Relaxed structures from a DFT study of the Σ41 (443)[1-10] symmetric tilt grain boundary in bcc Mo

They can include metastable forms and reference structures, such as a clean host or a free molecule. Learned potentials proposed many of the starting structures, and made any amorphous part.

One form of the boundary (Mo104), relaxed in r2SCAN:
104
Lattice="4.4559 0 0 2.2279 14.2657 0 0 0 26.0919" pbc="T T T"
Mo 3.342 11.231 0.065
Mo 3.342 6.009 0.237
Mo 3.342 0.795 0.481
Mo 5.57 9.85 0.803
Mo 1.114 4.622 0.938
Mo 3.342 13.649 1.264
Mo 3.342 8.457 1.531
Mo 3.342 3.23 1.672
Mo 5.57 12.276 2.033
Mo 1.114 7.069 2.227
Mo 1.114 1.823 2.375
Mo 3.342 10.882 2.798
Mo 3.342 5.67 2.943
Mo 3.342 0.416 3.201
Mo 5.57 9.505 3.522
Mo 1.114 4.288 3.6
Mo 3.342 13.286 4.03
Mo 3.342 8.085 4.246
Mo 3.342 2.877 4.342
Mo 5.57 11.9 4.748
Mo 1.114 1.529 4.893
Mo 1.114 6.708 4.913
Mo 3.342 10.549 5.614
Mo 3.342 5.259 5.652
Mo 1.114 3.867 6.15
Mo 5.57 9.073 6.143
Mo 5.57 14.191 6.056
Mo 3.342 7.671 7.101
Mo 1.114 0.998 7.213
Mo 1.114 6.268 7.436
Mo 5.57 11.513 7.36
Mo 3.342 2.468 7.591
Mo 3.342 12.747 8.014
Mo 1.114 3.721 8.627
Mo 5.57 8.943 8.704
Mo 5.57 14.165 8.899
Mo 3.342 5.182 9.095
Mo 3.342 10.297 9.205
Mo 1.114 1.286 9.698
Mo 1.114 6.53 9.946
Mo 5.57 11.731 10.026
Mo 3.342 2.689 10.419
Mo 3.342 7.918 10.575
Mo 3.342 13.086 10.794
Mo 1.114 4.078 11.167
Mo 5.57 9.313 11.289
Mo 3.342 0.243 11.58
Mo 3.342 5.475 11.866
Mo 3.342 10.692 11.993
Mo 1.114 1.622 12.363
Mo 1.114 6.857 12.585
Mo 5.57 12.088 12.756
Mo 3.342 3.034 13.111
Mo 3.342 8.256 13.283
Mo 3.342 13.471 13.527
Mo 1.114 4.416 13.849
Mo 5.57 9.643 13.984
Mo 3.342 0.617 14.31
Mo 3.342 5.809 14.577
Mo 3.342 11.036 14.718
Mo 1.114 1.99 15.079
Mo 5.57 7.197 15.273
Mo 5.57 12.443 15.421
Mo 3.342 3.384 15.844
Mo 3.342 8.596 15.989
Mo 3.342 13.85 16.247
Mo 1.114 4.761 16.568
Mo 5.57 9.978 16.646
Mo 3.342 0.98 17.076
Mo 3.342 6.181 17.291
Mo 3.342 11.389 17.388
Mo 1.114 2.366 17.794
Mo 5.57 12.737 17.939
Mo 5.57 7.558 17.959
Mo 3.342 3.717 18.66
Mo 3.342 9.007 18.698
Mo 1.114 0.074 19.102
Mo 1.114 5.193 19.189
Mo 5.57 10.398 19.196
Mo 3.342 6.595 20.147
Mo 5.57 13.267 20.259
Mo 1.114 2.753 20.406
Mo 5.57 7.998 20.482
Mo 3.342 11.798 20.637
Mo 3.342 1.519 21.06
Mo 5.57 10.544 21.673
Mo 1.114 5.323 21.75
Mo 1.114 0.101 21.945
Mo 3.342 9.084 22.141
Mo 3.342 3.968 22.251
Mo 5.57 12.98 22.744
Mo 5.57 7.736 22.992
Mo 1.114 2.535 23.072
Mo 3.342 11.577 23.465
Mo 3.342 6.347 23.621
Mo 3.342 1.18 23.84
Mo 5.57 10.188 24.213
Mo 1.114 4.953 24.335
Mo 3.342 14.023 24.626
Mo 3.342 8.791 24.912
Mo 3.342 3.574 25.039
Mo 5.57 12.644 25.409
Mo 5.57 7.409 25.631
Mo 1.114 2.178 25.802

One form of the boundary (Mo98), relaxed in r2SCAN:
98
Lattice="4.4559 0 0 2.2279 14.2657 0 0 0 24.6329" pbc="T T T"
Mo 4.451 10.777 0.024
Mo 4.452 5.531 0.146
Mo 4.452 0.353 0.425
Mo 2.224 9.388 0.759
Mo 2.224 4.145 0.876
Mo 4.452 13.214 1.209
Mo 4.452 7.984 1.449
Mo 4.452 2.749 1.603
Mo 2.224 11.828 1.989
Mo 2.224 6.59 2.153
Mo 2.224 1.361 2.38
Mo 4.452 10.432 2.715
Mo 4.452 5.198 2.848
Mo 2.224 14.23 3.168
Mo 2.224 9.047 3.457
Mo 2.224 3.802 3.575
Mo 4.452 12.857 3.952
Mo 4.452 7.646 4.135
Mo 4.452 2.396 4.277
Mo 2.224 11.47 4.718
Mo 2.224 6.253 4.85
Mo 2.223 0.993 5.099
Mo 4.452 10.103 5.448
Mo 4.452 4.863 5.511
Mo 2.224 13.856 5.934
Mo 2.223 3.459 6.241
Mo 2.224 8.685 6.152
Mo 4.452 12.49 6.666
Mo 4.451 2.08 6.786
Mo 4.452 7.278 6.767
Mo 2.225 5.838 7.644
Mo 2.225 11.099 7.638
Mo 2.228 0.566 7.962
Mo 4.453 4.433 8.012
Mo 4.453 9.663 7.981
Mo 4.46 1.738 9.147
Mo 4.459 6.97 9.28
Mo 4.458 12.261 9.311
Mo 2.232 3.198 9.531
Mo 2.231 8.351 9.593
Mo 2.231 13.518 9.94
Mo 4.461 4.533 10.5
Mo 4.46 9.78 10.534
Mo 2.232 0.69 10.829
Mo 2.232 5.955 11.073
Mo 2.232 11.158 11.192
Mo 4.46 2.085 11.623
Mo 4.46 7.35 11.789
Mo 4.459 12.555 11.958
Mo 2.232 3.489 12.34
Mo 2.232 8.735 12.462
Mo 2.232 13.912 12.741
Mo 4.46 4.878 13.075
Mo 4.46 10.12 13.193
Mo 2.232 1.052 13.526
Mo 2.232 6.282 13.765
Mo 2.232 11.517 13.919
Mo 4.46 2.437 14.306
Mo 4.46 7.676 14.47
Mo 4.46 12.905 14.696
Mo 2.232 3.834 15.032
Mo 2.232 9.068 15.164
Mo 4.46 0.036 15.485
Mo 4.46 5.219 15.773
Mo 4.46 10.464 15.891
Mo 2.232 1.409 16.268
Mo 2.232 6.619 16.451
Mo 2.232 11.87 16.594
Mo 4.46 2.795 17.035
Mo 4.46 8.012 17.167
Mo 4.461 13.273 17.415
Mo 2.232 4.162 17.765
Mo 2.232 9.403 17.827
Mo 4.459 0.41 18.251
Mo 4.46 5.581 18.468
Mo 4.46 10.807 18.558
Mo 2.232 1.776 18.982
Mo 2.232 6.988 19.084
Mo 2.233 12.186 19.102
Mo 4.459 3.167 19.954
Mo 4.459 8.428 19.96
Mo 2.231 4.603 20.298
Mo 2.231 9.833 20.328
Mo 4.456 13.7 20.278
Mo 2.224 12.528 21.463
Mo 2.226 2.004 21.627
Mo 2.225 7.296 21.596
Mo 4.452 11.068 21.847
Mo 4.453 5.914 21.909
Mo 4.453 0.748 22.257
Mo 2.223 9.733 22.816
Mo 2.224 4.485 22.851
Mo 4.452 13.576 23.146
Mo 4.451 8.311 23.39
Mo 4.452 3.108 23.509
Mo 2.224 12.18 23.939
Mo 2.224 6.916 24.106
Mo 2.224 1.711 24.274

One form of the boundary (Mo102), relaxed in r2SCAN:
102
Lattice="4.4559 0 0 2.2279 14.2657 0 0 0 25.6206" pbc="T T T"
Mo 2.228 1.398 0.027
Mo 4.456 10.399 0.214
Mo 4.456 5.238 0.546
Mo 2.228 14.259 0.73
Mo 2.228 9.002 0.985
Mo 2.228 3.851 1.298
Mo 4.456 12.849 1.433
Mo 4.456 7.643 1.766
Mo 4.456 2.454 1.99
Mo 2.228 11.435 2.122
Mo 2.228 6.261 2.548
Mo 2.228 1.053 2.721
Mo 4.456 10.038 2.937
Mo 4.456 4.898 3.281
Mo 2.228 13.919 3.363
Mo 2.228 8.646 3.761
Mo 2.228 3.488 4.003
Mo 4.456 12.502 4.086
Mo 4.456 7.275 4.497
Mo 4.456 2.081 4.628
Mo 2.228 11.128 4.643
Mo 2.228 0.631 5.48
Mo 2.228 5.898 5.46
Mo 4.456 4.464 5.828
Mo 4.456 9.601 5.803
Mo 2.228 13.479 5.853
Mo 2.228 10.759 6.999
Mo 4.456 1.745 7.122
Mo 4.456 7.035 7.156
Mo 2.228 3.137 7.407
Mo 4.456 12.222 7.354
Mo 2.228 8.276 7.793
Mo 2.228 13.562 8.331
Mo 4.456 4.557 8.381
Mo 4.456 9.713 8.685
Mo 2.228 0.724 8.898
Mo 2.228 5.929 9.042
Mo 2.228 11.111 9.468
Mo 4.456 2.136 9.616
Mo 4.456 7.315 9.825
Mo 4.456 12.521 10.16
Mo 2.228 3.522 10.292
Mo 2.228 8.666 10.613
Mo 2.228 13.918 10.893
Mo 4.456 4.906 11.055
Mo 4.456 10.068 11.379
Mo 2.228 1.071 11.567
Mo 2.228 6.279 11.81
Mo 2.228 11.454 12.126
Mo 4.456 2.477 12.278
Mo 4.456 7.66 12.594
Mo 4.456 12.868 12.837
Mo 2.228 3.867 13.024
Mo 2.228 9.028 13.357
Mo 4.456 0.007 13.54
Mo 4.456 5.264 13.796
Mo 4.456 10.415 14.108
Mo 2.228 1.417 14.243
Mo 2.228 6.623 14.576
Mo 2.228 11.812 14.8
Mo 4.456 2.83 14.933
Mo 4.456 8.005 15.358
Mo 4.456 13.213 15.531
Mo 2.228 4.227 15.748
Mo 2.228 9.368 16.092
Mo 4.456 0.347 16.174
Mo 4.456 5.62 16.571
Mo 4.456 10.778 16.813
Mo 2.228 1.763 16.896
Mo 2.228 6.99 17.308
Mo 2.228 12.185 17.438
Mo 4.456 3.137 17.453
Mo 4.456 8.368 18.271
Mo 4.456 13.635 18.29
Mo 2.228 4.665 18.613
Mo 2.228 9.802 18.639
Mo 4.456 0.786 18.664
Mo 4.456 3.507 19.809
Mo 2.228 12.521 19.932
Mo 2.228 7.231 19.966
Mo 2.228 2.043 20.165
Mo 4.456 11.129 20.218
Mo 4.456 5.989 20.603
Mo 4.456 0.704 21.142
Mo 2.228 9.709 21.191
Mo 2.228 4.553 21.496
Mo 4.456 13.541 21.708
Mo 4.456 8.336 21.853
Mo 4.456 3.155 22.279
Mo 2.228 12.13 22.426
Mo 2.228 6.95 22.635
Mo 2.228 1.745 22.97
Mo 4.456 10.744 23.102
Mo 4.456 5.6 23.423
Mo 4.456 0.348 23.704
Mo 2.228 9.36 23.865
Mo 2.228 4.198 24.189
Mo 4.456 13.194 24.377
Mo 4.456 7.987 24.62
Mo 4.456 2.812 24.937
Mo 2.228 11.789 25.089
Mo 2.228 6.606 25.404

One form of the boundary (Mo200), relaxed in r2SCAN:
200
Lattice="8.9117 0 0 2.2279 14.2657 0 0 0 25.1045" pbc="T T T"
Mo 5.565 6.929 0.211
Mo 1.114 6.959 0.154
Mo 1.116 1.724 0.506
Mo 5.569 1.726 0.518
Mo 3.346 10.809 0.698
Mo 7.793 10.806 0.693
Mo 3.347 5.541 0.971
Mo 7.785 5.538 0.969
Mo 3.341 0.36 1.246
Mo 7.802 0.36 1.246
Mo 5.564 9.403 1.394
Mo 10.033 9.425 1.369
Mo 1.115 4.133 1.715
Mo 5.574 4.118 1.755
Mo 3.343 13.228 1.965
Mo 7.797 13.24 1.984
Mo 3.354 8.01 2.15
Mo 7.786 8.001 2.111
Mo 3.327 2.765 2.492
Mo 7.816 2.766 2.493
Mo 5.564 11.857 2.643
Mo 10.033 11.855 2.637
Mo 1.108 6.641 2.686
Mo 5.561 6.591 2.837
Mo 5.572 1.337 3.343
Mo 1.119 1.43 3.331
Mo 7.802 10.47 3.406
Mo 3.34 10.417 3.458
Mo 3.336 5.117 3.718
Mo 7.839 5.143 3.694
Mo 5.612 9.018 3.911
Mo 9.992 9.014 3.895
Mo 5.538 14.235 3.854
Mo 10.058 14.234 3.856
Mo 5.582 3.72 4.545
Mo 3.341 12.863 4.9
Mo 1.161 6.238 5.03
Mo 7.826 7.697 4.983
Mo 3.349 2.437 5.148
Mo 7.805 2.437 5.141
Mo 5.567 11.479 5.144
Mo 10.023 11.479 5.146
Mo 5.617 6.238 5.26
Mo 3.37 7.697 5.306
Mo 7.797 12.863 5.39
Mo 1.126 3.72 5.745
Mo 5.537 9.014 6.395
Mo 10.068 9.018 6.378
Mo 5.602 14.234 6.434
Mo 9.994 14.235 6.435
Mo 3.383 5.143 6.595
Mo 7.792 5.117 6.571
Mo 7.796 10.417 6.832
Mo 1.116 1.337 6.947
Mo 3.346 10.47 6.883
Mo 5.575 1.43 6.958
Mo 1.105 6.591 7.452
Mo 5.564 6.641 7.603
Mo 10.02 11.857 7.646
Mo 5.577 11.855 7.653
Mo 3.36 2.766 7.796
Mo 7.783 2.765 7.797
Mo 7.81 8.01 8.14
Mo 3.33 8.001 8.178
Mo 3.341 13.24 8.305
Mo 7.799 13.228 8.324
Mo 1.118 4.118 8.534
Mo 5.571 4.133 8.574
Mo 5.577 9.425 8.92
Mo 10.02 9.403 8.895
Mo 3.346 0.36 9.043
Mo 7.797 0.36 9.044
Mo 3.329 5.538 9.32
Mo 7.803 5.541 9.318
Mo 3.337 10.806 9.596
Mo 7.802 10.809 9.591
Mo 1.113 1.726 9.771
Mo 5.572 1.724 9.783
Mo 1.11 6.929 10.078
Mo 5.57 6.959 10.135
Mo 5.571 12.206 10.33
Mo 10.024 12.198 10.328
Mo 3.336 3.109 10.531
Mo 7.806 3.116 10.531
Mo 3.341 8.369 10.826
Mo 7.8 8.361 10.823
Mo 3.343 13.574 11.047
Mo 7.797 13.583 11.048
Mo 1.112 4.487 11.268
Mo 5.571 4.497 11.266
Mo 5.572 9.778 11.574
Mo 10.025 9.769 11.576
Mo 3.341 0.691 11.795
Mo 7.799 0.682 11.794
Mo 3.343 5.897 12.015
Mo 7.795 5.905 12.018
Mo 3.348 11.157 12.31
Mo 7.789 11.15 12.311
Mo 1.113 2.06 12.511
Mo 5.571 2.068 12.514
Mo 10.026 7.307 12.706
Mo 5.574 7.336 12.764
Mo 5.57 12.54 13.071
Mo 10.024 12.542 13.059
Mo 3.347 3.46 13.246
Mo 7.794 3.457 13.251
Mo 3.355 8.728 13.522
Mo 7.792 8.725 13.524
Mo 3.338 13.905 13.799
Mo 7.799 13.906 13.798
Mo 1.107 4.841 13.921
Mo 5.576 4.863 13.947
Mo 5.566 10.147 14.307
Mo 10.024 10.133 14.267
Mo 3.343 1.025 14.537
Mo 7.797 1.038 14.517
Mo 3.354 6.265 14.664
Mo 7.786 6.255 14.702
Mo 3.323 11.499 15.045
Mo 7.812 11.5 15.045
Mo 1.107 2.41 15.189
Mo 5.575 2.409 15.195
Mo 10.032 7.625 15.239
Mo 5.579 7.675 15.389
Mo 10.021 12.836 15.884
Mo 5.568 12.929 15.895
Mo 3.338 3.796 15.959
Mo 7.8 3.848 16.01
Mo 3.3 9.123 16.247
Mo 7.803 9.149 16.27
Mo 1.081 0.031 16.408
Mo 5.602 0.031 16.406
Mo 1.147 5.252 16.447
Mo 5.528 5.247 16.463
Mo 5.557 10.546 17.097
Mo 7.799 1.403 17.452
Mo 3.314 6.569 17.535
Mo 9.979 8.027 17.582
Mo 1.117 2.787 17.698
Mo 5.573 2.787 17.696
Mo 3.335 11.829 17.693
Mo 7.791 11.829 17.7
Mo 5.523 8.027 17.812
Mo 3.343 1.403 17.942
Mo 7.77 6.569 17.859
Mo 10.013 10.546 18.297
Mo 1.072 5.247 18.931
Mo 5.603 5.252 18.947
Mo 1.146 0.031 18.988
Mo 5.537 0.031 18.986
Mo 3.347 9.149 19.123
Mo 7.756 9.123 19.147
Mo 3.344 3.848 19.384
Mo 7.794 3.796 19.435
Mo 5.565 12.836 19.51
Mo 10.024 12.929 19.499
Mo 10.034 7.675 20.005
Mo 1.119 2.409 20.199
Mo 5.563 2.41 20.205
Mo 5.576 7.625 20.155
Mo 3.356 11.5 20.349
Mo 7.779 11.499 20.349
Mo 3.33 6.255 20.692
Mo 7.81 6.265 20.73
Mo 3.341 1.038 20.877
Mo 7.799 1.025 20.857
Mo 5.568 10.133 21.127
Mo 10.022 10.147 21.087
Mo 1.12 4.863 21.447
Mo 5.562 4.841 21.473
Mo 3.343 13.906 21.596
Mo 7.794 13.905 21.595
Mo 3.336 8.725 21.87
Mo 7.81 8.728 21.872
Mo 3.338 3.457 22.143
Mo 7.803 3.46 22.148
Mo 5.568 12.542 22.335
Mo 10.026 12.54 22.323
Mo 10.03 7.336 22.63
Mo 5.57 7.307 22.688
Mo 1.115 2.068 22.88
Mo 5.569 2.06 22.883
Mo 3.333 11.15 23.083
Mo 7.804 11.157 23.084
Mo 3.339 5.905 23.376
Mo 7.799 5.897 23.379
Mo 3.343 0.682 23.6
Mo 7.796 0.691 23.599
Mo 5.569 9.769 23.818
Mo 10.028 9.778 23.82
Mo 1.115 4.497 24.128
Mo 5.567 4.487 24.126
Mo 3.341 13.583 24.346
Mo 7.799 13.574 24.347
Mo 3.345 8.361 24.571
Mo 7.797 8.369 24.568
Mo 3.35 3.116 24.863
Mo 7.792 3.109 24.862
Mo 5.568 12.198 25.066
Mo 10.027 12.206 25.064

One form of the boundary (Mo206), relaxed in r2SCAN:
206
Lattice="8.9117 0 0 -2.2279 14.2657 0 0 0 25.8608" pbc="T T T"
Mo 0.984 3.2 0.131
Mo 5.444 3.198 0.133
Mo -1.238 12.277 0.468
Mo 3.216 12.271 0.48
Mo 3.214 7.036 0.667
Mo 7.669 7.039 0.665
Mo 3.21 1.794 0.869
Mo 7.667 1.793 0.902
Mo 0.985 10.876 1.232
Mo 5.451 10.882 1.226
Mo 0.984 5.639 1.38
Mo 5.445 5.639 1.382
Mo 0.985 0.423 1.664
Mo 5.452 0.42 1.66
Mo -1.244 9.492 1.931
Mo 3.221 9.487 1.935
Mo 3.21 4.234 2.06
Mo 7.669 4.236 2.063
Mo 5.45 13.293 2.438
Mo 0.987 13.276 2.452
Mo 0.986 8.092 2.67
Mo 5.444 8.093 2.668
Mo 0.962 2.845 2.843
Mo 5.445 2.84 2.844
Mo -1.247 11.935 3.214
Mo 3.25 11.925 3.2
Mo 3.223 6.704 3.33
Mo 7.678 6.709 3.33
Mo 3.225 1.45 3.513
Mo 7.674 1.426 3.645
Mo 5.453 10.539 3.948
Mo 0.991 10.504 3.954
Mo 0.981 5.292 4.058
Mo 5.433 5.28 4.061
Mo 0.924 0.067 4.401
Mo 5.509 0.051 4.384
Mo 3.194 3.889 4.62
Mo 7.639 3.894 4.611
Mo -1.253 9.137 4.58
Mo 3.215 9.13 4.577
Mo 1.027 12.836 5.227
Mo 5.471 13.018 5.385
Mo 1.034 7.694 5.498
Mo 5.483 7.698 5.499
Mo 5.57 2.444 5.749
Mo 0.993 2.492 5.679
Mo 3.261 6.305 5.832
Mo 7.712 6.32 5.829
Mo -1.22 11.581 5.811
Mo 3.29 11.568 5.788
Mo 3.228 1.108 5.924
Mo 7.895 3.733 7.011
Mo 3.451 3.714 7.064
Mo -1.02 8.943 7.102
Mo 3.424 8.945 7.102
Mo -1.05 14.143 7.176
Mo 3.383 14.193 7.166
Mo 1.217 5.127 7.404
Mo 5.653 5.146 7.416
Mo 1.203 10.369 7.448
Mo 5.66 10.316 7.466
Mo 7.88 1.216 7.786
Mo 3.518 1.312 8.259
Mo -0.97 6.536 8.314
Mo 3.484 6.532 8.323
Mo -0.98 11.749 8.405
Mo 3.465 11.778 8.376
Mo 1.213 2.665 8.719
Mo 5.735 2.691 8.76
Mo 1.244 7.929 8.919
Mo 5.701 7.937 8.914
Mo 5.686 13.139 9.046
Mo 1.232 13.102 9.156
Mo 3.46 4.105 9.547
Mo 7.924 4.072 9.489
Mo -0.991 9.346 9.634
Mo 3.455 9.351 9.629
Mo 1.208 0.259 9.882
Mo 5.739 0.25 9.913
Mo 1.24 5.485 10.192
Mo 5.707 5.49 10.196
Mo 1.244 10.718 10.329
Mo 5.695 10.729 10.318
Mo 7.929 1.618 10.648
Mo 3.469 1.645 10.755
Mo -0.986 6.877 10.923
Mo 3.473 6.888 10.931
Mo -1.002 12.112 11.1
Mo 3.476 12.111 11.094
Mo 1.228 3.038 11.43
Mo 5.71 3.044 11.44
Mo 1.24 8.284 11.607
Mo 5.697 8.286 11.603
Mo 1.235 13.479 11.858
Mo 5.707 13.484 11.855
Mo 3.468 4.434 12.186
Mo 7.928 4.42 12.17
Mo -0.986 9.685 12.325
Mo 3.472 9.68 12.325
Mo 1.23 0.618 12.632
Mo 5.706 0.621 12.63
Mo 1.242 5.833 12.889
Mo 5.7 5.831 12.89
Mo 1.24 11.068 13.064
Mo 5.7 11.066 13.062
Mo 3.468 1.995 13.411
Mo 7.922 1.989 13.398
Mo -0.985 7.226 13.595
Mo 3.47 7.23 13.597
Mo -0.984 12.473 13.833
Mo 3.474 12.472 13.799
Mo 1.233 3.384 14.157
Mo 5.698 3.39 14.163
Mo 1.239 8.627 14.312
Mo 5.699 8.627 14.311
Mo 1.232 13.846 14.59
Mo 5.699 13.842 14.594
Mo 3.462 4.778 14.866
Mo 7.928 4.774 14.861
Mo -0.985 10.03 14.993
Mo 3.474 10.032 14.991
Mo 1.234 0.972 15.369
Mo 5.696 0.989 15.382
Mo 1.24 6.173 15.599
Mo 5.698 6.174 15.6
Mo 1.239 11.425 15.775
Mo 5.722 11.421 15.773
Mo 3.434 2.34 16.131
Mo 7.931 2.33 16.144
Mo -0.994 7.557 16.261
Mo 3.461 7.562 16.261
Mo 3.459 12.816 16.444
Mo -0.99 12.84 16.576
Mo 1.23 3.727 16.878
Mo 5.692 3.762 16.884
Mo 1.25 8.985 16.991
Mo 5.702 8.974 16.988
Mo 1.174 14.214 17.315
Mo 5.76 14.199 17.331
Mo 3.468 5.136 17.507
Mo 7.936 5.128 17.511
Mo -0.955 10.372 17.541
Mo 3.49 10.377 17.55
Mo 5.656 1.429 18.157
Mo 1.213 1.248 18.316
Mo 1.201 6.568 18.429
Mo 5.65 6.572 18.429
Mo 5.691 11.774 18.609
Mo 3.393 2.698 18.719
Mo 7.904 2.685 18.741
Mo 1.114 11.821 18.679
Mo -1.028 7.946 18.759
Mo 3.423 7.961 18.762
Mo 3.456 13.158 18.855
Mo -1.211 10.533 19.941
Mo 3.26 5.321 20.033
Mo 7.703 5.323 20.032
Mo 3.233 10.552 19.994
Mo 3.301 0.072 20.096
Mo 7.734 0.123 20.106
Mo 1.031 9.119 20.347
Mo 5.467 9.138 20.334
Mo 5.481 3.897 20.378
Mo 1.024 3.95 20.397
Mo -1.196 13.05 20.716
Mo 7.653 7.73 21.244
Mo 3.166 12.954 21.189
Mo 3.219 2.488 21.306
Mo 7.664 2.517 21.335
Mo 3.2 7.734 21.253
Mo 5.471 11.601 21.65
Mo 0.949 11.574 21.69
Mo 0.982 6.329 21.844
Mo 5.44 6.336 21.849
Mo 0.998 1.127 21.976
Mo 5.452 1.163 22.086
Mo -1.24 10.194 22.419
Mo 3.224 10.161 22.477
Mo 3.229 4.914 22.559
Mo 7.675 4.92 22.564
Mo 0.944 14.016 22.844
Mo 5.476 14.007 22.813
Mo 0.977 8.776 23.126
Mo 5.444 8.781 23.122
Mo 0.989 3.537 23.248
Mo 5.44 3.548 23.259
Mo -1.245 12.648 23.578
Mo 3.215 12.621 23.686
Mo 3.211 7.378 23.861
Mo 7.67 7.389 23.853
Mo 3.208 2.155 24.024
Mo 7.685 2.153 24.03
Mo 0.974 11.222 24.37
Mo 5.456 11.228 24.361
Mo 0.987 5.98 24.534
Mo 5.443 5.982 24.537
Mo 0.976 0.782 24.785
Mo 5.449 0.787 24.788
Mo -1.244 9.845 25.101
Mo 3.216 9.832 25.117
Mo 3.212 4.586 25.256
Mo 7.67 4.581 25.256
Mo 0.978 13.645 25.56
Mo 5.454 13.647 25.563
Mo 0.984 8.435 25.821
Mo 5.442 8.433 25.819
